Relaxed structures: Fm-3m Ag(111) on Fm-3m CeO2(111)

7 cells of Ag(111) on 4 of CeO2(111), with [3-1-2] along [10-1]; the film is strained by +0.4% and +0.4% in the plane and −0.1% along its normal. The learned potential PET-MAD placed the film on the substrate, for up to three pairs of terminations. DFT then relaxed up to 6 Å on each side of the interface, with the rest of the substrate held and the rest of the film rigid, and the same atoms of each slab alone.

The interface (Ag35Ce24O48), relaxed in r2SCAN+rVV10:
107
Lattice="7.6681 0 0 -3.8341 6.6408 0 0 0 43.2" pbc="T T F"
O 0.004 0.002 7.213
O 3.838 0.002 7.213
O -1.913 3.322 7.213
O 1.921 3.322 7.213
Ce 1.919 1.106 7.968
Ce 5.753 1.106 7.968
Ce 0.002 4.427 7.968
Ce 3.836 4.427 7.968
O 0.002 2.215 8.766
O 3.836 2.215 8.766
O -1.915 5.535 8.766
O 1.919 5.535 8.766
O 1.918 1.107 10.287
O 5.752 1.107 10.287
O 0.001 4.428 10.287
O 3.835 4.428 10.287
Ce -0.002 2.216 11.083
Ce 3.832 2.216 11.083
Ce -1.919 5.536 11.083
Ce 1.915 5.536 11.083
O 0 0 11.857
O 3.834 0 11.857
O -1.917 3.32 11.857
O 1.917 3.32 11.857
O 0 2.214 13.42
O 3.834 2.214 13.42
O -1.917 5.534 13.42
O 1.917 5.534 13.42
Ce 0 0 14.203
Ce 3.834 0 14.203
Ce -1.917 3.32 14.203
Ce 1.917 3.32 14.203
O 1.917 1.107 14.985
O 5.751 1.107 14.985
O 0 4.427 14.985
O 3.834 4.427 14.985
O 0 0 16.55
O 3.834 0 16.55
O -1.917 3.32 16.55
O 1.917 3.32 16.55
Ce 1.917 1.107 17.333
Ce 5.751 1.107 17.333
Ce 0 4.427 17.333
Ce 3.834 4.427 17.333
O 0 2.214 18.116
O 3.834 2.214 18.116
O -1.917 5.534 18.116
O 1.917 5.534 18.116
O 1.914 1.105 19.692
O 5.754 1.105 19.692
O 0 4.427 19.69
O 3.835 4.431 19.692
Ce 3.834 2.213 20.45
Ce 0.001 2.215 20.452
Ce -1.916 5.533 20.452
Ce 1.916 5.534 20.453
O 7.666 0 21.291
O -1.913 3.319 21.271
O 1.917 3.324 21.271
O -0.001 6.638 21.27
O 0.01 2.225 22.831
O 3.832 2.212 22.805
O -1.911 5.526 22.828
O 1.904 5.532 22.832
Ce -0.001 0.002 23.561
Ce 3.832 0.004 23.553
Ce 1.923 3.319 23.554
Ce 5.747 3.318 23.553
O 1.944 1.105 24.433
O 5.743 1.126 24.419
O 3.826 4.405 24.417
O -0.006 4.431 24.529
Ag 2.754 0.969 26.635
Ag 5.551 1.826 26.634
Ag 3.404 3.82 26.63
Ag 0.603 2.843 26.681
Ag -1.549 4.739 26.663
Ag 1.168 5.664 26.67
Ag -3.76 6.63 26.818
Ag 3.9 2.202 28.942
Ag 6.069 0.294 29.024
Ag 1.167 1.282 29.029
Ag -1.039 3.135 28.977
Ag 1.732 4.101 28.977
Ag 4.481 5.029 29.022
Ag -0.485 6.016 28.976
Ag 4.455 0.614 31.328
Ag -0.475 1.562 31.328
Ag 2.264 2.511 31.328
Ag 5.002 3.46 31.328
Ag 0.073 4.409 31.328
Ag 2.812 5.357 31.328
Ag -2.118 6.306 31.328
Ag 2.816 0.929 33.672
Ag 5.554 1.878 33.672
Ag 0.625 2.827 33.672
Ag 3.363 3.775 33.672
Ag -1.566 4.724 33.672
Ag 1.172 5.673 33.672
Ag -3.757 6.621 33.672
Ag 6.1 0.298 36.025
Ag 1.17 1.247 36.025
Ag 3.909 2.196 36.025
Ag -1.021 3.144 36.025
Ag 1.718 4.093 36.025
Ag 4.456 5.042 36.025
Ag -0.473 5.99 36.025

The strained slab of Fm-3m Ag(111) alone (Ag35), relaxed in r2SCAN+rVV10:
35
Lattice="7.6681 0 0 -3.8341 6.6408 0 0 0 22.4" pbc="T T F"
Ag 2.81 0.938 6.503
Ag 5.548 1.882 6.505
Ag 0.62 2.834 6.505
Ag 3.361 3.782 6.505
Ag -1.568 4.73 6.504
Ag 1.168 5.679 6.505
Ag -3.762 6.627 6.508
Ag 6.096 0.304 8.864
Ag 1.169 1.254 8.864
Ag 3.907 2.202 8.859
Ag -1.023 3.15 8.86
Ag 1.716 4.101 8.86
Ag 4.455 5.046 8.863
Ag -0.474 5.996 8.86
Ag 4.452 0.62 11.2
Ag -0.478 1.569 11.2
Ag 2.261 2.518 11.2
Ag 5 3.466 11.2
Ag 0.07 4.415 11.2
Ag 2.809 5.364 11.2
Ag -2.121 6.312 11.2
Ag 2.813 0.936 13.544
Ag 5.551 1.885 13.544
Ag 0.622 2.833 13.544
Ag 3.361 3.782 13.544
Ag -1.569 4.731 13.544
Ag 1.17 5.679 13.544
Ag -3.76 6.628 13.544
Ag 6.097 0.305 15.897
Ag 1.167 1.254 15.897
Ag 3.906 2.202 15.897
Ag -1.024 3.151 15.897
Ag 1.715 4.1 15.897
Ag 4.454 5.048 15.897
Ag -0.476 5.997 15.897
